Relaxed surfaces of PaPdSnGa4 (P4/mmm)

Miller indices refer to the conventional cell with roughly a = 4.5 Å, c = 6.9 Å. A slab's termination, or an adsorbate's site, needn't be the most stable one. Unless it was free, the lattice is the bulk crystal's, which may come from another functional.

A (001) slab (16 Ga, 4 Pa, 4 Pd and 4 Sn atoms), relaxed in r2SCAN:
28
Lattice="6.3 0 0 0 6.3 0 0 0 29.2407" pbc="T T F"
Pd 0 0 8.393
Ga 1.721 1.721 8.936
Ga 4.579 1.721 8.936
Ga 1.721 4.579 8.936
Ga 4.579 4.579 8.936
Pa 0 0 11.148
Sn 3.15 0 11.143
Sn 0 3.15 11.143
Pa 3.15 3.15 11.177
Ga 1.55 1.55 13.27
Ga 4.75 1.55 13.27
Ga 1.55 4.75 13.27
Ga 4.75 4.75 13.27
Pd 3.15 3.15 14.548
Pd 0 0 14.693
Ga 1.6 1.6 15.97
Ga 4.7 1.6 15.97
Ga 1.6 4.7 15.97
Ga 4.7 4.7 15.97
Pa 0 0 18.064
Sn 3.15 0 18.098
Sn 0 3.15 18.098
Pa 3.15 3.15 18.093
Ga 1.429 1.429 20.305
Ga 4.871 1.429 20.305
Ga 1.429 4.871 20.305
Ga 4.871 4.871 20.305
Pd 3.15 3.15 20.848

A (001) slab with CO added as an adsorbate (1 C, 16 Ga, 1 O, 4 Pa, 4 Pd and 4 Sn atoms), relaxed in r2SCAN with the first 23 atoms held:
30
Lattice="6.3 0 0 0 6.3 0 0 0 29.2407" pbc="T T F"
Pd 0 0 7.143
Ga 1.721 1.721 7.686
Ga 4.579 1.721 7.686
Ga 1.721 4.579 7.686
Ga 4.579 4.579 7.686
Pa 0 0 9.898
Sn 3.15 0 9.893
Sn 0 3.15 9.893
Pa 3.15 3.15 9.927
Ga 1.55 1.55 12.02
Ga 4.75 1.55 12.02
Ga 1.55 4.75 12.02
Ga 4.75 4.75 12.02
Pd 3.15 3.15 13.298
Pd 0 0 13.443
Ga 1.6 1.6 14.72
Ga 4.7 1.6 14.72
Ga 1.6 4.7 14.72
Ga 4.7 4.7 14.72
Pa 0 0 16.814
Sn 3.15 0 16.848
Sn 0 3.15 16.848
Pa 3.15 3.15 16.843
Ga 1.479 1.476 19.032
Ga 4.818 1.476 19.026
Ga 1.476 4.817 19.029
Ga 4.822 4.821 19.028
Pd 3.152 3.149 19.875
C 3.178 3.127 21.86
O 3.206 3.104 22.998
